Relaxed structures from a DFT study of the etch step (*O)2(*SiF)SiF + HF(g) → (*O)(*SiF)SiF2 + *OH (HF breaking the Si-O back bond; O inserted in two of its back bonds) on Si(100)-(2×1), with one F on each dimer atom

They can include metastable forms, forms that only their symmetry keeps from distorting, and reference structures, such as a clean host or a free molecule. Many lattices were held, and may come from another functional. Learned potentials proposed many of the starting structures, and made any amorphous part.

A slab (9 F, 17 H, 2 O and 56 Si atoms), relaxed in r2SCAN+rVV10 with the first 32 atoms held:
84
Lattice="10.8715 0 0 0 10.8715 0 0 0 25" pbc="T T F"
H 0.806 0.806 6.004
H 6.24 0.804 6
H 1.912 1.912 6.004
H 7.35 1.914 6
H 3.523 3.523 6.004
H 8.957 3.522 6
H 4.63 4.63 6.004
H 10.068 4.632 6
H 0.804 6.24 6
H 6.241 6.241 6.004
H 1.914 7.35 6
H 7.348 7.348 6.004
H 3.522 8.957 6
H 8.959 8.959 6.004
H 4.632 10.068 6
H 10.066 10.066 6.004
Si 0 0 6.927
Si 5.436 0 6.927
Si 2.718 2.718 6.927
Si 8.154 2.718 6.927
Si 0 5.436 6.927
Si 5.436 5.436 6.927
Si 2.718 8.154 6.927
Si 8.154 8.154 6.927
Si 4.077 1.359 8.286
Si 9.513 1.359 8.286
Si 1.359 4.077 8.286
Si 6.795 4.077 8.286
Si 4.077 6.795 8.286
Si 9.513 6.795 8.286
Si 1.359 9.513 8.286
Si 6.795 9.513 8.286
Si 8.126 0.024 9.641
Si 5.436 2.705 9.645
Si 8.197 5.403 9.623
Si 2.698 5.451 9.642
Si 0.023 8.121 9.638
Si 5.416 8.177 9.634
Si 2.725 0.003 9.657
Si 10.863 2.731 9.651
Si 6.846 6.811 10.875
Si 9.521 9.512 10.905
Si 1.38 1.407 10.993
Si 4.084 4.105 10.95
Si 6.763 1.353 11.061
Si 9.511 4.054 11.07
Si 1.356 6.777 11.072
Si 4.065 9.514 11.053
Si 5.513 5.467 12.193
Si 8.162 8.162 12.233
Si 0 10.855 12.24
Si 8.111 2.716 12.445
Si 2.746 2.795 12.357
Si 2.722 8.142 12.437
Si 10.844 5.434 12.475
Si 5.399 10.869 12.461
Si 4.175 6.716 13.634
Si 9.409 1.164 13.658
Si 6.706 4.13 13.719
Si 9.413 6.835 13.72
Si 6.782 9.389 13.688
Si 1.281 9.52 13.704
Si 4.009 1.414 13.775
Si 1.202 3.892 13.779
O 3.353 5.469 14.307
Si 0.322 1.988 14.83
Si 2.173 0.44 14.914
Si 7.616 5.925 14.938
Si 10.34 8.623 14.913
Si 8.565 10.262 14.914
Si 5.89 7.625 14.952
Si 5.087 3.064 15.074
O 1.675 4.451 15.415
Si 3.45 4.634 15.816
H 1.189 3.981 16.126
F 5.866 2.355 16.289
F 0.031 2.534 16.341
F 2.517 0.09 16.438
F 8.052 5.527 16.431
F 5.587 8.152 16.431
F 10.746 8.24 16.417
F 8.222 10.692 16.418
F 3.921 5.922 16.643
F 3.086 3.729 17.138

A slab (9 F, 17 H, 2 O and 56 Si atoms), relaxed in r2SCAN+rVV10 with the first 32 atoms held:
84
Lattice="10.8715 0 0 0 10.8715 0 0 0 25" pbc="T T F"
H 0.806 0.806 6.004
H 6.24 0.804 6
H 1.912 1.912 6.004
H 7.35 1.914 6
H 3.523 3.523 6.004
H 8.957 3.522 6
H 4.63 4.63 6.004
H 10.068 4.632 6
H 0.804 6.24 6
H 6.241 6.241 6.004
H 1.914 7.35 6
H 7.348 7.348 6.004
H 3.522 8.957 6
H 8.959 8.959 6.004
H 4.632 10.068 6
H 10.066 10.066 6.004
Si 0 0 6.927
Si 5.436 0 6.927
Si 2.718 2.718 6.927
Si 8.154 2.718 6.927
Si 0 5.436 6.927
Si 5.436 5.436 6.927
Si 2.718 8.154 6.927
Si 8.154 8.154 6.927
Si 4.077 1.359 8.286
Si 9.513 1.359 8.286
Si 1.359 4.077 8.286
Si 6.795 4.077 8.286
Si 4.077 6.795 8.286
Si 9.513 6.795 8.286
Si 1.359 9.513 8.286
Si 6.795 9.513 8.286
Si 2.727 0.001 9.643
Si 8.127 0.024 9.64
Si 5.441 2.708 9.638
Si 10.856 2.737 9.65
Si 2.699 5.45 9.64
Si 8.181 5.412 9.645
Si 0.032 8.115 9.637
Si 5.421 8.169 9.638
Si 4.083 4.097 10.943
Si 6.8 6.789 10.929
Si 9.52 9.5 10.894
Si 1.369 1.388 10.965
Si 4.08 9.531 11.036
Si 6.772 1.37 11.054
Si 9.522 4.07 11.083
Si 1.371 6.775 11.077
Si 8.176 8.145 12.231
Si 10.86 10.853 12.231
Si 2.759 2.748 12.309
Si 5.43 5.454 12.275
Si 5.419 0.007 12.448
Si 8.103 2.74 12.448
Si 2.735 8.172 12.415
Si 0.019 5.421 12.498
Si 9.406 1.18 13.643
Si 9.438 6.82 13.718
Si 4.211 6.876 13.707
Si 6.853 9.448 13.66
Si 1.278 9.517 13.685
Si 4.001 1.388 13.761
Si 1.248 3.809 13.751
Si 6.692 4.129 13.756
Si 0.317 1.966 14.811
O 3.312 5.99 14.756
Si 2.161 0.425 14.896
Si 7.636 5.942 14.948
Si 6.001 7.72 14.935
Si 10.352 8.619 14.905
Si 8.609 10.288 14.907
Si 5.051 3.032 15.071
O 1.946 4.17 15.292
Si 3.733 4.857 15.877
H 1.397 3.926 16.058
F 5.79 2.337 16.319
F 0.039 2.526 16.314
F 2.52 0.092 16.424
F 5.115 5.565 16.432
F 8.097 5.551 16.43
F 10.765 8.247 16.409
F 5.622 8.263 16.393
F 8.249 10.707 16.41
F 3.009 4.825 17.299

A slab (9 F, 17 H, 2 O and 56 Si atoms), relaxed in r2SCAN+rVV10 with the first 32 atoms held:
84
Lattice="10.8715 0 0 0 10.8715 0 0 0 25" pbc="T T F"
H 0.806 0.806 6.004
H 6.24 0.804 6
H 1.912 1.912 6.004
H 7.35 1.914 6
H 3.523 3.523 6.004
H 8.957 3.522 6
H 4.63 4.63 6.004
H 10.068 4.632 6
H 0.804 6.24 6
H 6.241 6.241 6.004
H 1.914 7.35 6
H 7.348 7.348 6.004
H 3.522 8.957 6
H 8.959 8.959 6.004
H 4.632 10.068 6
H 10.066 10.066 6.004
Si 0 0 6.927
Si 5.436 0 6.927
Si 2.718 2.718 6.927
Si 8.154 2.718 6.927
Si 0 5.436 6.927
Si 5.436 5.436 6.927
Si 2.718 8.154 6.927
Si 8.154 8.154 6.927
Si 4.077 1.359 8.286
Si 9.513 1.359 8.286
Si 1.359 4.077 8.286
Si 6.795 4.077 8.286
Si 4.077 6.795 8.286
Si 9.513 6.795 8.286
Si 1.359 9.513 8.286
Si 6.795 9.513 8.286
Si 8.132 0.02 9.642
Si 5.446 2.706 9.633
Si 10.855 2.738 9.647
Si 8.173 5.418 9.646
Si 2.695 5.454 9.638
Si 0.03 8.119 9.637
Si 5.422 8.169 9.642
Si 2.732 10.864 9.643
Si 4.073 4.083 10.925
Si 6.798 6.795 10.944
Si 9.519 9.496 10.905
Si 1.365 1.376 10.953
Si 4.079 9.52 11.049
Si 6.781 1.375 11.051
Si 9.517 4.079 11.072
Si 1.36 6.774 11.076
Si 10.868 10.852 12.234
Si 2.739 2.747 12.288
Si 5.417 5.431 12.26
Si 8.186 8.141 12.258
Si 5.425 0.02 12.44
Si 8.127 2.735 12.446
Si 2.724 8.156 12.431
Si 0.001 5.424 12.492
Si 9.468 1.219 13.656
Si 4.008 1.407 13.741
Si 1.241 3.829 13.741
Si 6.728 4.155 13.736
Si 4.275 6.905 13.687
Si 1.296 9.538 13.697
Si 6.907 9.524 13.66
Si 9.466 6.835 13.764
Si 2.185 0.454 14.91
Si 0.354 2.015 14.871
Si 7.638 5.972 14.947
Si 6.054 7.783 14.87
Si 10.375 8.653 14.935
Si 8.656 10.342 14.916
Si 5.081 3.068 15.019
O 3.626 6.152 15.003
O 1.929 4.328 15.194
Si 3.452 4.691 15.66
H 0.564 5.016 16.055
F 10.586 5.419 16.073
F 5.721 2.439 16.348
F 2.575 0.094 16.422
F 0.024 2.467 16.375
F 5.568 8.144 16.355
F 10.787 8.348 16.45
F 8.262 10.752 16.413
F 7.872 5.593 16.481
F 3.435 4.815 17.229

A slab (9 F, 17 H, 2 O and 56 Si atoms), relaxed in r2SCAN+rVV10 with the first 32 atoms held:
84
Lattice="10.8715 0 0 0 10.8715 0 0 0 25" pbc="T T F"
H 0.806 0.806 6.004
H 6.24 0.804 6
H 1.912 1.912 6.004
H 7.35 1.914 6
H 3.523 3.523 6.004
H 8.957 3.522 6
H 4.63 4.63 6.004
H 10.068 4.632 6
H 0.804 6.24 6
H 6.241 6.241 6.004
H 1.914 7.35 6
H 7.348 7.348 6.004
H 3.522 8.957 6
H 8.959 8.959 6.004
H 4.632 10.068 6
H 10.066 10.066 6.004
Si 0 0 6.927
Si 5.436 0 6.927
Si 2.718 2.718 6.927
Si 8.154 2.718 6.927
Si 0 5.436 6.927
Si 5.436 5.436 6.927
Si 2.718 8.154 6.927
Si 8.154 8.154 6.927
Si 4.077 1.359 8.286
Si 9.513 1.359 8.286
Si 1.359 4.077 8.286
Si 6.795 4.077 8.286
Si 4.077 6.795 8.286
Si 9.513 6.795 8.286
Si 1.359 9.513 8.286
Si 6.795 9.513 8.286
Si 8.125 0.025 9.639
Si 5.446 2.708 9.639
Si 10.855 2.737 9.644
Si 2.702 5.447 9.639
Si 8.166 5.421 9.643
Si 0.035 8.117 9.637
Si 5.418 8.174 9.643
Si 2.733 10.863 9.644
Si 1.367 1.376 10.949
Si 4.068 4.074 10.943
Si 6.783 6.791 10.943
Si 9.517 9.502 10.889
Si 6.78 1.378 11.06
Si 9.505 4.073 11.06
Si 1.372 6.77 11.073
Si 4.083 9.526 11.058
Si 8.173 8.156 12.233
Si 10.86 10.857 12.219
Si 2.724 2.739 12.305
Si 5.41 5.431 12.277
Si 2.734 8.152 12.437
Si 5.418 0.036 12.458
Si 8.13 2.735 12.458
Si 0.002 5.408 12.46
Si 9.507 1.243 13.666
Si 6.723 4.152 13.749
Si 9.473 6.846 13.7
Si 4.308 6.935 13.713
Si 1.296 9.55 13.665
Si 6.931 9.551 13.655
Si 4.002 1.42 13.783
Si 1.241 3.854 13.758
Si 2.185 0.424 14.933
Si 0.383 2.04 14.917
Si 7.676 5.975 14.916
Si 6.109 7.806 14.872
Si 10.385 8.646 14.897
Si 8.686 10.359 14.908
Si 5.059 3.106 15.056
O 1.947 4.489 15.109
O 3.74 6.241 15.1
Si 3.437 4.762 15.664
F 5.725 2.51 16.389
F 10.841 2.506 16.395
F 8.049 5.594 16.43
F 5.643 8.166 16.364
F 10.787 8.256 16.399
F 2.564 10.729 16.38
F 8.289 10.746 16.412
F 2.835 2.346 17.191
F 3.37 4.89 17.251
H 2.819 3.068 17.776

A slab (9 F, 17 H, 2 O and 56 Si atoms), relaxed in r2SCAN+rVV10 with the first 32 atoms held:
84
Lattice="10.8715 0 0 0 10.8715 0 0 0 25" pbc="T T F"
H 0.806 0.806 6.004
H 6.24 0.804 6
H 1.912 1.912 6.004
H 7.35 1.914 6
H 3.523 3.523 6.004
H 8.957 3.522 6
H 4.63 4.63 6.004
H 10.068 4.632 6
H 0.804 6.24 6
H 6.241 6.241 6.004
H 1.914 7.35 6
H 7.348 7.348 6.004
H 3.522 8.957 6
H 8.959 8.959 6.004
H 4.632 10.068 6
H 10.066 10.066 6.004
Si 0 0 6.927
Si 5.436 0 6.927
Si 2.718 2.718 6.927
Si 8.154 2.718 6.927
Si 0 5.436 6.927
Si 5.436 5.436 6.927
Si 2.718 8.154 6.927
Si 8.154 8.154 6.927
Si 4.077 1.359 8.286
Si 9.513 1.359 8.286
Si 1.359 4.077 8.286
Si 6.795 4.077 8.286
Si 4.077 6.795 8.286
Si 9.513 6.795 8.286
Si 1.359 9.513 8.286
Si 6.795 9.513 8.286
Si 8.126 0.025 9.639
Si 5.446 2.705 9.638
Si 10.854 2.738 9.648
Si 2.703 5.445 9.637
Si 8.173 5.417 9.644
Si 0.032 8.116 9.638
Si 5.42 8.174 9.641
Si 2.729 10.87 9.645
Si 4.07 4.073 10.94
Si 6.792 6.792 10.936
Si 9.515 9.503 10.892
Si 1.367 1.385 10.959
Si 4.084 9.533 11.048
Si 6.782 1.376 11.06
Si 9.508 4.072 11.072
Si 1.369 6.765 11.069
Si 8.172 8.154 12.237
Si 10.857 10.859 12.223
Si 2.729 2.749 12.318
Si 5.421 5.429 12.261
Si 2.736 8.155 12.41
Si 5.42 0.033 12.459
Si 8.121 2.736 12.465
Si 0.007 5.408 12.476
Si 9.479 1.225 13.673
Si 9.465 6.839 13.707
Si 4.288 6.917 13.678
Si 1.295 9.533 13.652
Si 6.912 9.528 13.665
Si 4.011 1.42 13.782
Si 1.241 3.851 13.785
Si 6.705 4.147 13.757
Si 2.199 0.399 14.91
Si 0.39 1.993 14.878
Si 7.663 5.966 14.92
Si 6.073 7.778 14.875
Si 10.386 8.638 14.897
Si 8.671 10.334 14.914
O 3.622 6.185 14.982
Si 5.036 3.111 15.079
O 1.895 4.404 15.201
Si 3.399 4.754 15.7
F 0.072 2.428 16.416
F 5.702 2.492 16.399
F 8.043 5.581 16.431
F 5.598 8.133 16.365
F 10.795 8.26 16.4
F 2.546 10.715 16.37
F 8.29 10.727 16.421
F 2.653 2.432 17.15
H 1.742 2.578 17.295
F 3.422 5.021 17.251

A slab (9 F, 17 H, 2 O and 56 Si atoms), relaxed in r2SCAN+rVV10 with the first 32 atoms held:
84
Lattice="10.8715 0 0 0 10.8715 0 0 0 25" pbc="T T F"
H 0.806 0.806 6.004
H 6.24 0.804 6
H 1.912 1.912 6.004
H 7.35 1.914 6
H 3.523 3.523 6.004
H 8.957 3.522 6
H 4.63 4.63 6.004
H 10.068 4.632 6
H 0.804 6.24 6
H 6.241 6.241 6.004
H 1.914 7.35 6
H 7.348 7.348 6.004
H 3.522 8.957 6
H 8.959 8.959 6.004
H 4.632 10.068 6
H 10.066 10.066 6.004
Si 0 0 6.927
Si 5.436 0 6.927
Si 2.718 2.718 6.927
Si 8.154 2.718 6.927
Si 0 5.436 6.927
Si 5.436 5.436 6.927
Si 2.718 8.154 6.927
Si 8.154 8.154 6.927
Si 4.077 1.359 8.286
Si 9.513 1.359 8.286
Si 1.359 4.077 8.286
Si 6.795 4.077 8.286
Si 4.077 6.795 8.286
Si 9.513 6.795 8.286
Si 1.359 9.513 8.286
Si 6.795 9.513 8.286
Si 2.729 0.003 9.608
Si 8.133 0.018 9.639
Si 5.453 2.708 9.646
Si 10.852 2.745 9.64
Si 2.701 5.449 9.639
Si 0.026 8.121 9.639
Si 5.438 8.147 9.634
Si 8.157 5.423 9.687
Si 1.341 1.345 10.917
Si 4.063 4.074 10.945
Si 9.499 9.486 10.911
Si 6.72 6.753 11.024
Si 4.115 9.559 10.962
Si 6.808 1.379 11.06
Si 9.562 4.096 11.097
Si 1.383 6.791 11.067
Si 2.729 2.674 12.239
Si 10.836 10.869 12.23
Si 8.168 8.115 12.257
Si 2.743 8.266 12.316
Si 8.156 2.754 12.449
Si 5.261 5.44 12.412
Si 5.465 10.841 12.411
Si 0.093 5.421 12.535
Si 1.299 9.564 13.647
Si 4.027 1.332 13.676
Si 9.528 1.284 13.697
Si 6.722 4.145 13.734
Si 9.485 6.827 13.737
Si 6.916 9.481 13.699
Si 1.443 3.867 13.786
Si 4.086 7.069 13.795
Si 2.205 0.439 14.907
Si 0.44 2.103 14.934
O 2.549 4.383 14.922
Si 7.664 5.946 14.942
O 2.896 6.973 14.944
Si 6.029 7.728 14.938
Si 10.409 8.648 14.894
Si 8.696 10.356 14.924
Si 5.328 2.761 15.008
H 3.119 6.642 15.824
F 6.209 1.874 16.021
Si 3.603 3.917 16.057
F 2.624 0.001 16.391
F 0.04 2.507 16.434
F 10.835 8.284 16.398
F 8.338 10.702 16.445
F 8.026 5.548 16.454
F 5.638 8.106 16.451
F 4.035 5.255 16.817
F 2.873 3.01 17.125

A slab (9 F, 17 H, 2 O and 56 Si atoms), relaxed in r2SCAN+rVV10 with the first 32 atoms held:
84
Lattice="10.8715 0 0 0 10.8715 0 0 0 25" pbc="T T F"
H 0.806 0.806 6.004
H 6.24 0.804 6
H 1.912 1.912 6.004
H 7.35 1.914 6
H 3.523 3.523 6.004
H 8.958 3.522 6
H 4.63 4.63 6.004
H 10.068 4.632 6
H 0.804 6.24 6
H 6.241 6.241 6.004
H 7.348 7.348 6.004
H 1.914 7.35 6
H 3.522 8.958 6
H 8.959 8.959 6.004
H 4.632 10.068 6
H 10.066 10.066 6.004
Si 0 0 6.927
Si 5.436 0 6.927
Si 2.718 2.718 6.927
Si 8.154 2.718 6.927
Si 0 5.436 6.927
Si 5.436 5.436 6.927
Si 2.718 8.154 6.927
Si 8.154 8.154 6.927
Si 4.077 1.359 8.286
Si 9.513 1.359 8.286
Si 1.359 4.077 8.286
Si 6.795 4.077 8.286
Si 4.077 6.795 8.286
Si 9.513 6.795 8.286
Si 1.359 9.513 8.286
Si 6.795 9.513 8.286
Si 8.136 0.02 9.639
Si 0.007 2.717 9.634
Si 5.447 2.701 9.646
Si 8.151 5.425 9.608
Si 2.706 5.453 9.639
Si 0.034 8.127 9.64
Si 5.409 8.175 9.64
Si 2.731 10.869 9.688
Si 4.079 4.089 10.945
Si 6.808 6.813 10.916
Si 9.539 9.525 10.911
Si 1.4 1.434 11.024
Si 9.468 4.04 10.963
Si 6.777 1.347 11.06
Si 1.365 6.772 11.067
Si 4.059 9.465 11.098
Si 5.48 5.425 12.238
Si 8.157 8.188 12.23
Si 10.763 5.413 12.317
Si 0.039 10.857 12.257
Si 8.186 2.69 12.411
Si 2.714 2.892 12.413
Si 5.402 10.87 12.449
Si 2.735 8.061 12.535
Si 9.463 6.854 13.648
Si 9.545 1.237 13.698
Si 4.012 1.431 13.735
Si 6.822 4.129 13.676
Si 1.328 9.54 13.736
Si 6.871 9.497 13.697
Si 1.086 4.066 13.796
Si 4.287 6.709 13.788
Si 2.21 0.487 14.942
Si 0.426 2.124 14.936
O 3.77 5.603 14.923
Si 7.716 5.949 14.908
Si 6.051 7.716 14.935
Si 10.381 8.616 14.895
Si 8.671 10.328 14.924
Si 5.394 2.827 15.009
O 1.176 5.247 14.953
H 1.501 5.019 15.834
F 6.279 1.945 16.022
Si 4.238 4.553 16.061
F 0.047 2.518 16.448
F 8.158 5.527 16.39
F 5.641 8.123 16.431
F 10.749 8.189 16.397
F 8.323 10.689 16.444
F 2.608 0.123 16.453
F 2.905 4.123 16.829
F 5.148 5.286 17.126
